Relaxed structures: R-3m Sb2Te2Se(0001) on Pbca HfO2(010)

5 cells of Sb2Te2Se(0001) on 3 of HfO2(010), with [10-10] along [10-1]; the film is strained by +4.2% and −1.0% in the plane and −1.5% along its normal. The learned potential PET-MAD placed the film on the substrate, for up to three pairs of terminations. DFT then relaxed up to 6 Å on each side of the interface, with the rest of the substrate held and the rest of the film rigid, and the same atoms of each slab alone.

The interface (48 Hf, 96 O, 30 Sb, 15 Se and 30 Te atoms), relaxed in r2SCAN+rVV10:
219
Lattice="5.037 5.2138 0 -10.074 5.2138 0 0 0 61.44" pbc="T T F"
O -2.98 3.417 6.516
O 2.057 3.417 6.516
O -5.501 4.408 6.519
O -0.464 4.408 6.519
O -2.98 8.63 6.516
O -5.501 9.621 6.519
Hf -1.346 2.945 7.524
Hf -8.902 4.876 7.523
Hf -3.865 4.876 7.523
Hf 1.172 4.876 7.523
Hf -6.383 8.159 7.524
Hf -1.346 8.159 7.524
O -0.033 1.41 8.332
O -7.588 6.411 8.331
O -2.551 6.411 8.331
O 2.486 6.411 8.331
O -5.07 6.624 8.332
O -0.033 6.624 8.332
O -7.517 3.921 8.944
O -4.999 3.901 8.945
O -2.48 3.921 8.944
O 0.038 3.9 8.945
O 2.557 3.92 8.944
O -4.999 9.114 8.945
Hf -3.766 2.375 9.78
Hf 1.271 2.375 9.78
Hf -6.284 5.445 9.779
Hf -1.247 5.445 9.779
Hf 3.79 5.445 9.779
Hf -3.766 7.589 9.78
O 0.634 0.657 10.722
O -1.885 1.951 10.723
O -4.403 5.871 10.722
O 0.634 5.871 10.722
O -6.922 7.165 10.723
O -1.885 7.165 10.723
O -4.382 3.249 11.538
O 0.655 3.249 11.538
O -6.901 4.573 11.538
O -1.864 4.573 11.538
O 3.173 4.573 11.538
O -4.382 8.463 11.538
Hf -1.23 2.79 12.479
Hf -8.786 5.031 12.479
Hf -3.749 5.031 12.479
Hf 1.288 5.031 12.479
Hf -6.267 8.004 12.479
Hf -1.23 8.004 12.479
O -0.012 1.242 13.393
O -2.531 1.365 13.393
O -5.049 6.456 13.393
O -0.012 6.456 13.393
O -7.568 6.579 13.393
O -2.531 6.578 13.393
O -2.506 3.849 13.862
O 2.531 3.849 13.862
O -5.025 3.972 13.862
O 0.012 3.972 13.862
O -2.506 9.063 13.862
O -5.025 9.185 13.862
Hf -3.807 2.424 14.775
Hf 1.23 2.424 14.775
Hf -6.325 5.397 14.775
Hf -1.288 5.397 14.775
Hf 3.749 5.397 14.775
Hf -3.807 7.638 14.775
O -0.662 1.962 15.709
O -8.218 5.859 15.709
O -3.181 5.859 15.709
O 1.856 5.859 15.709
O -5.699 7.176 15.709
O -0.662 7.176 15.709
O -3.181 3.252 16.529
O 1.856 3.252 16.529
O -5.699 4.569 16.529
O -0.662 4.569 16.529
O 4.375 4.569 16.529
O -3.181 8.466 16.529
Hf -1.288 2.79 17.463
Hf -8.844 5.031 17.463
Hf -3.807 5.031 17.463
Hf 1.23 5.031 17.463
Hf -6.325 8.004 17.463
Hf -1.288 8.004 17.463
O 0.012 1.365 18.377
O -7.543 6.456 18.377
O -2.506 6.456 18.377
O 2.531 6.456 18.377
O -5.025 6.579 18.377
O 0.012 6.578 18.377
O -5.049 3.849 18.845
O -0.012 3.849 18.845
O -7.568 3.972 18.845
O -2.531 3.972 18.845
O 2.506 3.972 18.845
O -5.049 9.063 18.845
Hf -3.749 2.424 19.759
Hf 1.288 2.424 19.759
Hf -6.267 5.397 19.759
Hf -1.23 5.397 19.759
Hf 3.807 5.397 19.759
Hf -3.749 7.638 19.759
O -1.863 1.962 20.698
O -4.371 5.85 20.691
O -9.416 5.856 20.695
O 0.663 5.855 20.693
O -6.894 7.18 20.694
O -1.846 7.188 20.686
O -4.402 3.26 21.511
O 0.644 3.261 21.509
O -6.909 4.567 21.519
O -1.877 4.554 21.514
O 3.159 4.561 21.508
O -4.389 8.477 21.511
Hf -1.243 2.812 22.456
Hf -8.797 5.005 22.452
Hf -3.77 4.975 22.454
Hf 1.28 4.997 22.453
Hf -6.286 8.048 22.452
Hf -1.237 8.05 22.453
O -2.477 1.303 23.32
O 0.05 1.299 23.304
O -7.516 6.534 23.304
O -5.002 6.495 23.276
O -2.483 6.54 23.252
O 0.041 6.514 23.298
O -2.554 3.779 23.87
O 2.49 3.805 23.882
O -5.071 4.013 23.917
O -0.031 4.023 23.868
O -2.542 9.025 23.906
O -5.059 9.24 23.858
Hf -1.356 5.505 24.649
Hf 1.176 2.317 24.748
Hf 3.724 5.525 24.741
Hf -6.372 5.555 24.723
Hf -3.857 7.507 24.676
Hf -3.847 2.253 24.778
O -3.069 5.933 25.605
O -5.559 7.147 25.623
O -0.538 1.879 25.665
O 2.042 5.943 25.711
O -8.067 6.011 25.698
O -0.492 6.923 25.716
Te -3.162 3.033 27.945
Te 0.941 3.889 27.862
Te -5.097 10.048 27.971
Te -6.166 5.782 28.113
Te -2.233 7.165 28.109
Sb -0.694 2.148 29.565
Sb -3.821 5.287 29.703
Sb 0.231 6.366 29.663
Sb -6.842 8.434 29.667
Sb -7.83 4.156 29.841
Se -5.495 3.323 31.437
Se -1.377 4.452 31.419
Se 2.539 5.505 31.373
Se 1.412 1.486 31.464
Se -4.628 7.614 31.526
Sb -3.197 2.67 33.204
Sb 0.832 3.712 33.204
Sb -6.22 5.798 33.204
Sb -2.19 6.841 33.204
Sb -5.212 9.969 33.204
Te -0.849 1.95 34.91
Te -3.871 5.079 34.91
Te 0.159 6.121 34.91
Te -6.893 8.207 34.91
Te -2.864 9.25 34.91
Te -5.551 3.42 37.98
Te -1.521 4.462 37.98
Te 2.509 5.505 37.98
Te -8.573 6.548 37.98
Te -4.543 7.59 37.98
Sb -3.203 2.702 39.685
Sb 0.827 3.745 39.685
Sb -6.225 5.83 39.685
Sb -2.195 6.873 39.685
Sb -5.218 10.001 39.685
Se -0.849 1.987 41.44
Se -3.871 5.115 41.44
Se 0.159 6.158 41.44
Se -6.893 8.244 41.44
Se -2.863 9.286 41.44
Sb -5.548 3.365 43.197
Sb -1.518 4.407 43.197
Sb 2.511 5.45 43.197
Sb -8.57 6.493 43.197
Sb -4.541 7.536 43.197
Te -3.199 2.646 44.903
Te 0.83 3.688 44.903
Te -6.222 5.774 44.903
Te -2.192 6.817 44.903
Te -5.214 9.945 44.903
Te -0.849 2.029 47.973
Te -7.901 4.115 47.973
Te -3.872 5.157 47.973
Te 0.158 6.2 47.973
Te -6.894 8.286 47.973
Sb -5.553 3.397 49.678
Sb -1.524 4.44 49.678
Sb 2.506 5.483 49.678
Sb -8.575 6.525 49.678
Sb -4.546 7.568 49.678
Se -3.206 2.625 51.44
Se 0.824 3.667 51.44
Se -6.228 5.753 51.44
Se -2.198 6.796 51.44
Se -5.221 9.924 51.44
Sb -0.85 1.89 53.207
Sb -3.872 5.019 53.207
Sb 0.157 6.061 53.207
Sb -6.895 8.147 53.207
Sb -2.865 9.189 53.207
Te -5.557 3.24 54.9
Te -1.527 4.283 54.9
Te 2.502 5.326 54.9
Te -8.579 6.368 54.9
Te -4.55 7.411 54.9

The strained slab of R-3m Sb2Te2Se(0001) alone (30 Sb, 15 Se and 30 Te atoms), relaxed in r2SCAN+rVV10:
75
Lattice="5.037 5.2138 0 -10.074 5.2138 0 0 0 40.32" pbc="T T F"
Te -3.191 2.834 6.705
Te 0.837 3.876 6.705
Te -6.212 5.96 6.702
Te -2.184 7.007 6.702
Te -5.207 10.131 6.7
Sb -0.848 2.096 8.396
Sb -7.901 4.185 8.396
Sb -3.868 5.227 8.397
Sb 0.159 6.269 8.396
Sb -6.893 8.354 8.397
Se -5.544 3.449 10.163
Se -1.514 4.49 10.164
Se 2.514 5.534 10.163
Se -8.567 6.577 10.165
Se -4.535 7.62 10.163
Sb -3.198 2.681 11.924
Sb 0.832 3.723 11.924
Sb -6.22 5.809 11.924
Sb -2.19 6.852 11.924
Sb -5.212 9.98 11.924
Te -0.849 1.962 13.631
Te -3.871 5.09 13.631
Te 0.158 6.132 13.631
Te -6.893 8.218 13.631
Te -2.864 9.261 13.631
Te -5.551 3.43 16.7
Te -1.521 4.473 16.7
Te 2.508 5.516 16.7
Te -8.573 6.559 16.7
Te -4.543 7.601 16.7
Sb -3.203 2.713 18.405
Sb 0.827 3.756 18.405
Sb -6.225 5.841 18.405
Sb -2.196 6.884 18.405
Sb -5.218 10.012 18.405
Se -0.849 1.998 20.16
Se -3.871 5.126 20.16
Se 0.159 6.169 20.16
Se -6.893 8.255 20.16
Se -2.864 9.297 20.16
Sb -5.548 3.376 21.917
Sb -1.519 4.418 21.917
Sb 2.511 5.461 21.917
Sb -8.57 6.504 21.917
Sb -4.541 7.547 21.917
Te -3.2 2.657 23.624
Te 0.83 3.699 23.624
Te -6.222 5.785 23.624
Te -2.192 6.828 23.624
Te -5.214 9.956 23.624
Te -0.85 2.04 26.694
Te -7.901 4.126 26.694
Te -3.872 5.168 26.694
Te 0.158 6.211 26.694
Te -6.894 8.297 26.694
Sb -5.553 3.408 28.398
Sb -1.524 4.451 28.398
Sb 2.506 5.494 28.398
Sb -8.576 6.536 28.398
Sb -4.546 7.579 28.398
Se -3.206 2.636 30.16
Se 0.824 3.678 30.16
Se -6.228 5.764 30.16
Se -2.199 6.807 30.16
Se -5.221 9.935 30.16
Sb -0.85 1.901 31.927
Sb -3.873 5.029 31.927
Sb 0.157 6.072 31.927
Sb -6.895 8.158 31.927
Sb -2.865 9.2 31.927
Te -5.557 3.251 33.62
Te -1.528 4.294 33.62
Te 2.502 5.337 33.62
Te -8.579 6.379 33.62
Te -4.55 7.422 33.62
